Relaxed point defects in AsV3Ag4Hg4O16 (Pm)

Each is one defect in a periodic cell, named by the atoms that it adds and removes. Nearby atoms may have rearranged, and its site needn't be the most stable one. Unless it was free, the lattice is the bulk crystal's, which may come from another functional.

Hg in place of one As atom (Ag16As3Hg17O64V12, charge -3), loosely relaxed in r2SCAN:
112
Lattice="-10.1851 -7.1687 -0.0216 10.1851 -7.1687 0.0216 0.0038 -7.1687 10.8928" pbc="T T T"
Hg 0.126 -8.909 0.005
Hg 0.123 -5.427 0.018
Ag -6.991 -7.168 0.244
O -1.301 -7.173 0.204
V 6.905 -7.168 0.221
O 8.611 -7.171 0.405
O -3.711 -8.557 0.544
O -3.705 -5.781 0.546
O 6.327 -8.596 1.02
O 6.333 -5.739 1.02
O -1.465 -10.567 1.165
O -1.466 -3.779 1.163
O 1.444 -12.589 1.381
O -8.735 -8.921 1.353
O 3.765 -10.662 1.546
O 3.774 -3.674 1.549
O 1.133 -8.578 2.08
O 1.141 -5.753 2.084
O 3.505 -7.172 2.344
O -6.226 -7.173 2.423
Hg -5.009 -8.87 2.634
Ag -1.488 -7.177 2.575
Hg -5.012 -5.477 2.633
Hg 1.281 -14.34 2.712
Hg -5.131 -12.493 2.733
Ag 1.446 -10.841 2.747
As 1.825 -7.168 2.717
Ag -1.632 -14.344 2.834
V -1.917 -10.656 2.806
Hg 5.053 -9.018 2.753
V -1.921 -3.696 2.804
Ag 1.454 -3.488 2.757
O 6.487 -10.989 3.087
O -3.693 -10.527 3.069
O -1.404 -12.142 3.47
O 8.772 -9.378 3.491
O -1.218 -9.322 3.636
O -1.222 -5.028 3.634
O -3.398 -7.17 3.91
O 6.337 -7.164 3.944
O 1.547 -7.171 4.406
O -6.304 -12.115 4.537
O 3.88 -9.401 4.552
O 3.784 -12.197 4.713
O -6.394 -9.321 4.69
O 0.944 -14.348 4.833
Ag 3.377 -14.344 5.118
O -8.71 -10.763 5.117
O 1.471 -10.751 5.139
V -6.961 -10.751 5.373
V 3.221 -10.764 5.39
Hg 0.034 -8.924 5.392
Ag 3.758 -7.174 5.354
Hg 0.037 -5.416 5.389
Ag -3.686 -10.796 5.48
Ag 6.494 -10.7 5.5
Hg -0.127 -16.14 5.561
V -3.471 -14.33 5.613
Hg -0.118 -12.541 5.559
V -3.18 -7.166 5.587
O -1.77 -14.33 5.894
O -1.465 -7.167 5.997
O -4.108 -12.889 6.32
O 6.3 -12.898 6.271
O -3.885 -8.6 6.254
O 6.077 -8.605 6.339
O -1.306 -10.85 6.586
O 8.881 -10.656 6.604
O -6.448 -10.791 7.033
O 3.736 -10.715 7.049
O 1.215 -8.584 7.249
O 1.215 -5.752 7.251
O 1.147 -15.741 7.606
O 1.16 -12.923 7.597
O -6.659 -14.337 7.674
O 3.536 -14.34 7.713
Hg -5.116 -8.958 8.04
As 1.834 -7.168 7.974
Ag 1.539 -17.984 8.134
Hg 5.062 -12.549 8.057
Ag 1.542 -10.683 8.143
Ag -1.292 -14.34 8.173
As 1.878 -14.333 8.202
V -1.803 -17.904 8.261
Hg -5.121 -16.124 8.278
Hg -5.122 -12.549 8.279
V -1.796 -10.776 8.265
Ag -1.621 -7.171 8.315
O 6.654 -10.782 8.463
O -3.524 -10.727 8.45
O -3.593 -14.336 9.041
O -1.162 -19.322 9.052
O -1.285 -16.513 9.052
O -1.273 -12.168 9.054
O -1.158 -9.355 9.053
O 6.422 -14.337 9.452
O -8.743 -14.338 9.585
O 1.728 -14.332 9.909
O 4.221 -16.55 10.043
O -6.331 -16.493 10.047
O 4.227 -12.12 10.047
O -6.33 -12.18 10.051
O 1.663 -17.577 10.421
O 1.669 -11.103 10.425
V -3.086 -14.339 10.71
Hg 0.039 -19.624 10.782
V 3.355 -17.855 10.779
V 3.358 -10.817 10.783
Hg 0.043 -9.055 10.783
Ag -3.609 -17.971 10.878
Ag 3.898 -14.335 10.867
Ag -3.612 -10.703 10.882

Hg in place of one As atom (Ag16As3Hg17O64V12, charge -2, atomic moments summing to 1 μB), relaxed in r2SCAN:
112
Lattice="-10.1851 -7.1687 -0.0216 10.1851 -7.1687 0.0216 0.0038 -7.1687 10.8928" pbc="T T T"
Ag -3.581 -10.808 -0.008
Hg 0.149 -5.425 0.003
Ag -3.581 -3.53 -0.002
O -1.273 -7.173 0.202
V 6.887 -7.168 0.216
Ag -7.205 -7.172 0.312
O 8.594 -7.171 0.427
O -3.68 -8.561 0.548
O -3.674 -5.778 0.55
O 6.302 -8.597 1.009
O 6.306 -5.74 1.009
O -1.426 -10.603 1.172
O -1.421 -3.737 1.173
O 1.469 -12.733 1.376
O -8.708 -8.76 1.355
O -6.425 -10.806 1.528
O 3.749 -10.705 1.554
O 1.149 -8.584 2.067
O 1.161 -5.742 2.072
O -6.241 -7.168 2.213
O 3.513 -7.172 2.342
Hg -5 -8.877 2.573
Ag -1.485 -7.176 2.584
Hg -4.996 -5.466 2.575
Hg -5.139 -12.487 2.73
Ag 1.496 -10.88 2.683
Hg 5.047 -9.024 2.75
As 1.829 -7.167 2.703
Ag 1.51 -3.44 2.684
Ag -1.715 -14.341 2.85
V -1.897 -10.665 2.813
V -1.893 -3.679 2.813
Hg 1.177 -14.315 2.899
O 6.511 -10.976 3.085
O -3.676 -10.536 3.066
O -1.369 -12.14 3.496
O 8.816 -9.372 3.518
O -1.208 -9.319 3.626
O -1.209 -5.028 3.624
O -3.465 -7.172 3.869
O 6.312 -7.164 3.96
O 1.549 -7.171 4.395
O -6.31 -12.096 4.525
O 3.878 -9.419 4.541
O -6.392 -9.295 4.627
O 3.789 -12.222 4.65
O 0.97 -14.35 4.977
Ag 3.504 -14.343 5.032
O 1.47 -10.768 5.092
O -8.715 -10.744 5.066
V -6.97 -10.721 5.336
Ag 3.761 -7.174 5.335
V 3.217 -10.792 5.355
Hg 0.054 -8.925 5.387
Hg 0.057 -5.417 5.384
Ag -3.691 -10.794 5.481
Ag 6.491 -10.702 5.5
V -3.195 -7.168 5.549
Hg -0.151 -16.156 5.628
V -3.483 -14.33 5.628
Hg -0.143 -12.525 5.623
O -1.778 -14.33 5.891
O -1.476 -7.169 5.945
O -3.895 -8.591 6.239
O -4.117 -12.886 6.334
O 6.294 -12.908 6.252
O 6.069 -8.608 6.353
O -1.311 -10.818 6.605
O 8.877 -10.692 6.622
O -6.472 -10.763 6.998
O 3.716 -10.747 7.015
O 1.197 -8.578 7.288
O 1.195 -5.759 7.29
O 1.146 -12.919 7.644
O 1.134 -15.744 7.655
O -6.64 -14.336 7.657
O 3.533 -14.34 7.686
Hg 5.055 -12.556 8.047
Hg -5.128 -8.957 8.037
As 1.863 -7.168 7.974
Ag 1.551 -17.98 8.138
Ag 1.556 -10.687 8.145
Ag -1.293 -14.339 8.177
As 1.886 -14.333 8.213
V -1.816 -17.924 8.279
Hg -5.115 -16.13 8.288
Hg -5.116 -12.545 8.295
V -1.81 -10.757 8.284
Ag -1.632 -7.172 8.276
O 6.636 -10.793 8.47
O -3.543 -10.718 8.46
O -3.572 -14.338 9.049
O -1.187 -19.34 9.083
O -1.292 -16.532 9.065
O -1.28 -12.149 9.068
O -1.178 -9.339 9.085
O 6.413 -14.339 9.445
O -8.666 -14.338 9.612
O 1.766 -14.33 9.925
O 4.204 -16.602 10.041
O 4.215 -12.087 10.036
O -6.331 -16.434 10.069
O -6.335 -12.255 10.079
O 1.654 -17.648 10.451
O 1.664 -11.035 10.454
V -3.057 -14.339 10.711
Hg 0 -19.639 10.828
V 3.354 -17.905 10.782
V 3.366 -10.783 10.776
Hg 0.012 -9.036 10.827
Hg 0.156 -16.078 10.881
Ag 3.919 -14.343 10.863

V in place of one O atom (Ag16As4Hg16O63V13, charge +1), loosely relaxed in r2SCAN:
112
Lattice="-10.1851 -7.1687 -0.0216 10.1851 -7.1687 0.0216 0.0038 -7.1687 10.8928" pbc="T T T"
V 3.099 -11.018 0.052
Hg 0.089 -12.627 0.186
Ag -3.488 -10.671 0.155
V 6.933 -7.162 0.206
Ag -3.661 -3.691 0.176
V -3.437 -7.062 0.305
O 8.656 -7.146 0.438
O -1.691 -7.045 0.439
O 6.31 -5.745 0.941
O -8.668 -8.719 1.025
O -4.007 -8.559 1.021
O 6.346 -8.611 0.969
O -1.38 -3.581 1.123
O -4.061 -5.724 1.154
O -1.406 -10.824 1.437
O 3.708 -3.614 1.465
O 0.959 -8.22 1.647
O 1.247 -5.481 1.743
O 3.073 -11.356 1.775
O 3.471 -7.052 2.107
O 0.892 -13.304 2.178
Ag 0.866 -10.388 2.287
O -7.006 -7.132 2.316
As 1.794 -6.945 2.424
As -8.659 -7.827 2.53
Hg 5.157 -8.899 2.644
Hg -5.151 -12.466 2.671
Ag -1.538 -7.249 2.742
Ag -1.564 -14.313 2.832
Hg -5.158 -8.801 2.785
V -1.627 -3.554 2.812
Ag 1.706 -3.456 2.753
V -1.867 -10.793 3.09
O 6.881 -10.597 3.232
V 2.572 -12.623 3.289
O -3.586 -10.758 3.26
Hg 5.279 -12.345 3.392
O 9.36 -9.327 3.51
O -1.071 -5.039 3.513
O -1.181 -9.337 3.804
O -1.263 -12.202 3.888
O -3.7 -14.288 3.964
O -3.52 -7.237 4.033
O 1.483 -7.061 4.082
O 1.738 -11.017 4.274
O 3.974 -9.207 4.32
O 2.091 -13.541 4.628
O -6.207 -12.008 4.571
O -6.212 -9.185 4.606
V 3.413 -10.782 4.814
O -8.568 -10.63 5.064
Ag 3.661 -7.079 5.216
V -6.847 -10.615 5.348
Hg 0.035 -5.389 5.297
Hg -0.106 -16.167 5.536
Ag 4.07 -14.022 5.485
Hg 0.027 -8.959 5.461
V -3.36 -14.353 5.641
Hg -0.058 -12.558 5.624
Ag -3.731 -10.775 5.609
Ag 6.638 -10.795 5.582
V -3.206 -7.239 5.722
O -1.637 -14.422 5.966
O -1.511 -7.13 6.058
O -3.997 -12.961 6.41
O 6.157 -12.972 6.382
O 3.639 -11.141 6.442
O 6.129 -8.638 6.354
O -3.861 -8.63 6.458
O -1.515 -10.829 6.662
O 8.785 -10.788 6.685
O -6.425 -10.656 7.042
O 1.316 -8.659 7.081
O 1.212 -5.758 7.06
O 1.122 -15.787 7.311
O 1.147 -12.935 7.357
O -6.684 -14.321 7.57
O 3.498 -14.453 7.731
As 1.807 -7.166 7.822
As 1.795 -14.382 7.994
Ag 2.026 -10.768 7.983
Ag 1.554 -18.008 8.115
Hg -5.023 -16.108 8.177
Hg 5.206 -12.59 8.247
Hg -5.21 -12.532 8.245
Ag -1.802 -14.218 8.309
V -1.932 -10.747 8.315
Ag -1.49 -6.979 8.344
V -1.745 -17.908 8.357
Hg 5.004 -16.167 8.387
O 6.734 -10.805 8.701
O -3.671 -10.748 8.67
O -1.287 -9.265 8.934
O -1.224 -16.38 9.007
O -1.247 -12.117 9.092
O -0.993 -19.226 9.16
O 6.459 -14.41 9.437
O 1.336 -7.164 9.438
O -3.902 -14.2 9.528
O 1.523 -14.34 9.67
O 4.055 -9.416 9.916
O 4.117 -12.269 10.027
O -6.461 -12.365 10.075
O 1.71 -10.93 10.218
O 1.443 -17.954 10.429
O 4.023 -16.81 10.519
Hg -0.006 -9.048 10.569
Hg -0.016 -15.933 10.68
Ag 3.743 -14.501 10.669
V 3.378 -10.838 10.671
Ag -6.755 -14.518 10.829
Hg -0.011 -12.517 10.854

V in place of one O atom (Ag16As4Hg16O63V13, charge +3, atomic moments summing to 1.8 μB), loosely relaxed in r2SCAN:
112
Lattice="-10.1851 -7.1687 -0.0216 10.1851 -7.1687 0.0216 0.0038 -7.1687 10.8928" pbc="T T T"
Hg -0.147 -12.535 0.115
Ag -3.515 -10.724 0.113
V 6.921 -7.216 0.164
Ag -3.59 -3.752 0.199
V -3.424 -7.062 0.324
O 8.688 -7.184 0.457
O -1.686 -7.006 0.492
O 6.262 -8.653 0.863
O 6.278 -5.809 0.889
O -3.966 -8.591 1.012
O -1.247 -3.558 1.104
O -4.129 -5.758 1.167
O -1.398 -10.846 1.329
O 3.34 -10.918 1.532
O -6.483 -10.771 1.515
O -8.829 -8.7 1.632
O 1.256 -8.525 1.556
O 1.321 -5.68 1.656
O 1.124 -12.968 2.093
O 3.58 -7.192 2.149
As 1.878 -7.119 2.349
O -6.884 -6.881 2.449
As 1.614 -14.562 2.658
V 2.853 -12.169 2.657
Hg -5.073 -8.936 2.737
Hg 5.062 -5.35 2.682
Ag -1.564 -14.345 2.837
Hg 5.258 -8.902 2.763
Ag -1.44 -7.209 2.784
Ag 1.603 -3.655 2.772
V -1.569 -3.533 2.795
V -1.797 -10.826 2.992
O 6.906 -10.601 3.138
O -3.51 -10.852 3.215
Ag 1.122 -9.825 3.464
O 9.308 -9.285 3.496
Hg 5.418 -12.448 3.58
O -0.972 -4.988 3.551
O -1.157 -9.361 3.718
O -1.13 -12.241 3.768
O 6.462 -7.171 3.946
O 1.436 -7.304 3.984
O -3.505 -7.175 3.993
O 1.347 -14.631 4.312
O 2.244 -11.538 4.264
O -6.237 -9.251 4.447
O -6.274 -12.11 4.503
O 3.955 -9.259 4.492
V 3.767 -10.847 5.078
O -8.584 -10.704 5.104
Ag 3.7 -14.212 5.292
V -6.854 -10.681 5.26
Ag 3.503 -7.093 5.308
Hg 0.11 -5.479 5.327
Hg -0.082 -12.649 5.539
Ag -3.757 -10.779 5.534
Hg -0.117 -16.196 5.562
V -3.397 -14.372 5.622
Ag 6.671 -10.727 5.58
V -3.243 -7.188 5.7
Hg -0.315 -9.053 5.809
O -1.691 -14.441 5.961
O -1.533 -7.122 6.043
O -4.029 -12.944 6.335
O 6.202 -12.94 6.406
O -3.904 -8.615 6.369
O 6.075 -8.616 6.366
O -1.576 -10.816 6.619
O 3.755 -11.023 6.74
O 8.736 -10.671 6.67
O -6.383 -10.688 6.922
O 1.179 -12.903 7.199
O 1.291 -8.705 7.229
O 1.097 -5.847 7.216
O 1.132 -15.763 7.361
O 3.488 -14.33 7.595
O -6.723 -14.327 7.669
Ag 1.535 -17.994 7.998
As 1.801 -14.327 7.957
As 1.775 -7.226 7.975
Ag 1.865 -10.831 8.102
Hg -5.075 -16.062 8.25
Hg 5.037 -16.127 8.215
Hg -5.139 -12.529 8.172
V -1.832 -17.841 8.338
Ag -1.79 -14.271 8.306
Hg 5.179 -12.576 8.27
V -1.931 -10.748 8.326
Ag -1.479 -7.068 8.383
O -3.647 -10.735 8.712
O 6.633 -10.706 8.66
O -1.243 -9.306 8.947
O -1.178 -19.251 9.031
O -1.243 -12.146 9.041
O -1.231 -16.396 9.11
O 6.463 -14.392 9.396
O -3.9 -14.198 9.55
O -8.81 -14.372 9.606
O 1.52 -14.192 9.623
O -6.422 -12.202 9.941
O 3.715 -16.56 9.993
O -6.217 -16.466 10.025
O 3.994 -12.129 10.002
O 1.356 -18.076 10.372
O 1.594 -10.733 10.411
V 3.054 -17.983 10.629
Ag 3.735 -14.336 10.665
Hg 0.015 -9.001 10.745
Hg -0.025 -15.968 10.775
Ag -6.599 -14.358 10.835
Hg 0.01 -12.536 10.797
V 3.313 -10.736 10.76

V in place of one O atom (Ag16As4Hg16O63V13, charge +5), relaxed in r2SCAN:
112
Lattice="-10.1851 -7.1687 -0.0216 10.1851 -7.1687 0.0216 0.0038 -7.1687 10.8928" pbc="T T T"
Hg -0.124 -12.579 0.036
Hg -0.046 -8.947 0.007
Ag -3.489 -3.468 0.049
Ag -3.477 -10.682 0.116
V -3.274 -7.051 0.058
V 6.926 -7.097 0.164
O -1.518 -7.051 0.302
O 8.693 -7.092 0.488
O -3.831 -5.609 0.739
O -3.942 -8.473 0.84
O 6.293 -8.52 0.866
O 6.266 -5.699 0.902
O -1.279 -3.6 1.12
O -1.323 -10.832 1.364
O -8.809 -8.88 1.646
O 3.713 -3.66 1.579
O 3.108 -11.023 1.653
O 1.332 -8.803 1.669
O 1.253 -5.989 1.878
O 1.222 -13.133 2.176
O 3.647 -7.393 2.236
As 1.934 -7.403 2.485
O -6.841 -7.017 2.521
Hg -5.001 -8.982 2.584
As 1.686 -14.778 2.701
Hg -5.103 -12.517 2.721
V 2.796 -12.306 2.735
Ag -1.398 -7.109 2.681
Hg 5.402 -12.342 2.782
Ag 1.614 -3.887 2.767
V -1.588 -3.514 2.801
Ag -1.552 -14.207 2.871
Hg 5.328 -8.827 2.872
V -1.702 -10.756 3.029
O -3.404 -10.804 3.25
O 6.857 -10.594 3.167
O 9.241 -9.235 3.446
Ag 1.242 -10.083 3.648
O -0.957 -4.945 3.586
O -1.077 -9.234 3.679
O -3.586 -7.088 3.749
O -0.959 -12.128 3.838
O -3.69 -14.244 3.968
O 1.627 -7.679 4.148
O -6.114 -9.561 4.291
O 1.384 -14.811 4.352
O 2.621 -11.799 4.404
O -6.327 -12.377 4.539
O 4.51 -9.847 4.764
O -8.538 -10.733 5.09
V -6.812 -10.869 5.215
Ag 3.671 -7.463 5.352
V -3.639 -6.82 5.421
Hg 0.047 -5.411 5.386
V 4.092 -11.3 5.475
Ag 6.996 -10.218 5.478
Hg -0.088 -16.202 5.571
Ag 3.424 -14.892 5.561
Ag -3.747 -10.459 5.554
V -3.334 -14.191 5.675
Hg -0.072 -12.547 5.696
O 5.461 -12.486 5.742
Hg -0.411 -8.666 5.685
O -1.621 -14.415 5.967
O -2.038 -6.695 6.011
O -4.359 -8.172 6.153
O -3.813 -12.693 6.33
O -4.192 -15.482 6.459
O -1.525 -10.568 6.565
O 8.869 -10.671 6.68
O -6.313 -10.741 6.879
O 3.544 -10.923 6.984
O 1.111 -8.543 7.21
O 1.343 -15.668 7.297
O 1.241 -12.818 7.316
O 0.986 -5.728 7.269
O -6.801 -14.247 7.682
O 3.576 -14.215 7.847
Ag 1.606 -17.884 7.976
As 1.699 -7.116 7.986
As 1.838 -14.248 8.079
Hg -5.132 -12.503 8.131
Hg 5.015 -16.099 8.247
Ag 1.562 -10.612 8.182
Ag -1.579 -7.175 8.211
V -1.894 -17.906 8.308
Hg -5.163 -16.051 8.294
Ag -1.577 -14.332 8.308
V -1.944 -10.649 8.253
Hg 5.228 -12.587 8.364
O 6.517 -10.801 8.447
O -3.699 -10.593 8.579
O -1.313 -12.074 8.909
O 8.83 -12.172 9.019
O -1.251 -9.262 9.019
O -1.334 -16.529 9.199
O -3.794 -14.224 9.306
O 6.445 -14.312 9.382
O -8.85 -14.322 9.626
O 1.418 -14.254 9.715
O -6.365 -12.224 10.04
O 3.874 -9.394 10.038
O 3.666 -16.624 10.107
O 3.831 -12.224 10.108
O 1.32 -18.176 10.308
O 1.475 -10.849 10.523
V 3.005 -18.055 10.687
Ag -6.622 -14.417 10.762
Ag 3.677 -14.398 10.774
Hg 0.017 -12.554 10.818
V 3.227 -10.817 10.823
Hg -0.024 -8.99 10.807

V in place of one O atom (Ag16As4Hg16O63V13, charge -1), loosely relaxed in r2SCAN:
112
Lattice="-10.1851 -7.1687 -0.0216 10.1851 -7.1687 0.0216 0.0038 -7.1687 10.8928" pbc="T T T"
Ag -3.512 -10.756 0.012
Hg 0.077 -8.883 0.002
V -3.422 -7.271 0.08
V 6.773 -7.067 0.088
O -1.722 -7.45 0.385
O 8.474 -6.873 0.395
Ag -2.997 -3.568 0.411
O -4.204 -8.631 0.794
O 6.271 -8.563 0.816
O -3.923 -5.776 0.803
O 5.987 -5.715 0.801
Hg -0.655 -1.959 0.792
Hg -0.72 -5.167 0.864
O -1.382 -10.768 1.101
O 3.65 -3.602 1.466
O 3.734 -10.755 1.63
O 1.219 -12.934 1.935
O 1.225 -8.578 1.92
O -8.875 -8.589 1.992
O 1.294 -5.753 1.981
O 3.545 -7.189 2.381
O -6.633 -7.138 2.365
Hg 5.072 -8.944 2.637
Hg -5.104 -5.39 2.631
Ag -1.666 -14.303 2.733
As 1.852 -14.317 2.704
Hg -5.148 -12.521 2.739
Ag 1.484 -10.754 2.743
Hg -5.159 -9.001 2.733
As 1.841 -7.183 2.687
Ag 1.547 -3.592 2.717
V -1.82 -10.764 2.768
Ag -1.667 -7.213 2.753
O -3.575 -10.766 3.023
V -1.988 -3.583 3.177
O 6.478 -10.746 3.324
O -1.178 -12.173 3.512
O -1.184 -9.346 3.497
O 8.949 -9.288 3.703
O -1.246 -5.041 3.712
O -3.73 -14.267 3.913
O -3.731 -7.231 3.92
O 1.502 -14.258 4.372
O 1.477 -7.246 4.353
O 3.952 -12.161 4.544
O 3.953 -9.344 4.535
O -6.28 -12.174 4.601
O -6.27 -9.359 4.588
O -8.655 -10.758 5.086
O 1.596 -10.748 5.147
V 3.358 -10.75 5.299
Ag 3.757 -14.321 5.4
Hg 0.024 -12.537 5.4
V -6.927 -10.763 5.355
Ag -3.792 -10.737 5.392
Hg 0.012 -8.971 5.402
Ag 3.731 -7.202 5.398
Hg 0.033 -16.063 5.464
Hg 0.024 -5.444 5.489
V -3.268 -14.278 5.586
V -3.272 -7.211 5.591
Ag 6.619 -10.734 5.667
O -1.531 -14.272 5.865
O -1.535 -7.236 5.871
O -3.895 -15.707 6.307
O 6.298 -12.939 6.322
O -1.543 -10.743 6.257
O -3.917 -12.889 6.358
O -3.943 -8.59 6.362
O 8.876 -10.739 6.622
O -6.471 -10.753 7.016
O 3.927 -10.744 6.951
O 1.308 -15.799 7.246
O -8.864 -12.858 7.232
O 1.247 -12.959 7.283
O 1.232 -8.524 7.294
O -6.621 -14.324 7.759
O 3.563 -14.349 7.777
V -2.035 -10.771 7.911
Ag 1.801 -10.738 7.86
As 1.85 -14.373 8.022
As 1.851 -7.118 8.032
Ag 1.548 -17.908 8.246
Hg -5.039 -16.12 8.17
Hg 5.155 -12.55 8.179
Hg -5.141 -12.523 8.229
V -1.735 -17.919 8.27
Hg 5.049 -16.152 8.262
Ag -1.382 -14.332 8.321
Ag -1.347 -7.208 8.344
O -3.667 -10.761 8.581
O 6.697 -10.741 8.568
O -1.159 -12.097 8.762
O -1.173 -9.445 8.763
O -1.099 -19.348 8.971
O -1.081 -16.506 8.998
O -3.755 -14.388 9.28
O 6.441 -14.29 9.288
V -0.182 -10.772 9.64
O 1.459 -14.417 9.666
O -8.722 -14.241 9.656
O 3.876 -12.151 9.945
O 3.845 -9.362 9.953
O 3.855 -16.509 10.107
O -6.329 -12.169 10.086
O 1.467 -10.794 10.328
O 1.5 -17.927 10.636
V 3.238 -10.766 10.703
Ag -6.654 -14.387 10.848
Hg 0.079 -19.774 10.891
V 3.254 -17.925 10.863
Ag 3.526 -14.29 10.857

V in place of one O atom (Ag16As4Hg16O63V13, charge +2, atomic moments summing to 0.9 μB), loosely relaxed in r2SCAN:
112
Lattice="-10.1851 -7.1687 -0.0216 10.1851 -7.1687 0.0216 0.0038 -7.1687 10.8928" pbc="T T T"
Hg 0.013 -12.665 0.063
V 3.009 -11.182 0.083
Ag -3.445 -10.653 0.105
V 7.005 -7.11 0.164
Ag -3.721 -3.671 0.211
V -3.446 -7.051 0.326
O 8.764 -7.086 0.4
O -1.694 -6.993 0.456
O -8.505 -8.875 0.921
O 6.378 -8.54 0.912
O 6.394 -5.696 0.903
O -3.974 -8.571 1.026
O -1.366 -3.593 1.082
O -4.12 -5.729 1.178
O -1.307 -10.772 1.437
O 3.697 -3.737 1.498
O 1.194 -8.482 1.599
O 1.181 -5.707 1.699
O 2.898 -11.643 1.772
O 3.524 -7.111 2.152
O 0.842 -13.721 2.27
O -7 -7.261 2.389
As 1.824 -7.104 2.411
As -8.558 -8.205 2.526
Hg -5.11 -12.464 2.645
Ag 0.964 -10.475 2.568
Hg 5.263 -8.787 2.712
Ag -1.567 -14.096 2.838
Hg -5.073 -8.833 2.815
Ag -1.524 -7.035 2.769
Ag 1.703 -3.774 2.774
V -1.627 -3.453 2.76
V -1.807 -10.7 3.077
V 2.288 -12.896 3.234
O 6.864 -10.503 3.172
O -3.523 -10.778 3.256
Hg 5.195 -12.306 3.382
O 9.346 -9.185 3.386
O -1.023 -4.872 3.548
O -1.209 -9.176 3.731
O -3.683 -14.179 3.934
O -1.043 -12.008 3.921
O -3.579 -7.114 3.989
O 1.445 -7.177 4.059
O 2.194 -11.211 4.343
O 4.007 -9.074 4.442
O -6.186 -11.975 4.567
O -6.186 -9.171 4.608
O 1.916 -13.721 4.667
V 3.708 -10.663 4.977
O -8.569 -10.617 5.054
Ag 3.585 -6.945 5.248
V -6.848 -10.597 5.347
Hg 0.045 -5.316 5.348
Hg -0.076 -16.073 5.414
Hg -0.054 -8.855 5.443
Ag 3.997 -14.029 5.452
Ag 6.639 -10.738 5.525
V -3.346 -14.277 5.632
Ag -3.754 -10.715 5.598
V -3.248 -7.127 5.679
Hg -0.096 -12.484 5.796
O -1.624 -14.337 5.953
O -1.544 -6.991 5.997
O 6.173 -8.555 6.323
O -3.991 -12.9 6.442
O 6.073 -12.895 6.371
O -3.854 -8.541 6.384
O 3.829 -10.814 6.641
O 8.747 -10.603 6.588
O -1.568 -10.702 6.656
O -6.458 -10.644 7.041
O 1.235 -8.648 7.075
O 1.281 -5.748 7.061
O 1.092 -15.747 7.252
O 1.225 -12.887 7.425
O -6.685 -14.403 7.582
O 3.503 -14.48 7.73
As 1.802 -7.183 7.826
As 1.793 -14.397 8.009
Ag 1.959 -10.673 8.007
Ag 1.531 -17.929 8.122
Hg -5.04 -16.074 8.197
Hg -5.216 -12.52 8.238
V -1.79 -17.821 8.262
Ag -1.807 -14.283 8.325
Hg 5.204 -12.556 8.278
V -2.025 -10.678 8.311
Ag -1.485 -7.058 8.289
Hg 4.959 -16.112 8.361
O 6.681 -10.677 8.632
O -3.775 -10.608 8.681
O -1.126 -19.227 8.921
O -1.414 -12.104 9.019
O -1.326 -9.261 9.009
O -1.186 -16.386 9.066
O 6.514 -14.347 9.411
O 1.329 -7.195 9.438
O -3.917 -14.211 9.554
O 1.518 -14.419 9.679
O 3.99 -9.542 9.94
O -6.45 -12.444 10.049
O 4.096 -12.372 10.058
O 1.658 -11.09 10.232
O 1.33 -18.183 10.438
Hg 0.043 -9.099 10.58
O 3.874 -16.926 10.696
Ag 3.763 -14.621 10.673
Hg -0.035 -12.586 10.728
V 3.333 -10.946 10.705
Hg -0.05 -16.011 10.789
Ag -6.734 -14.581 10.817
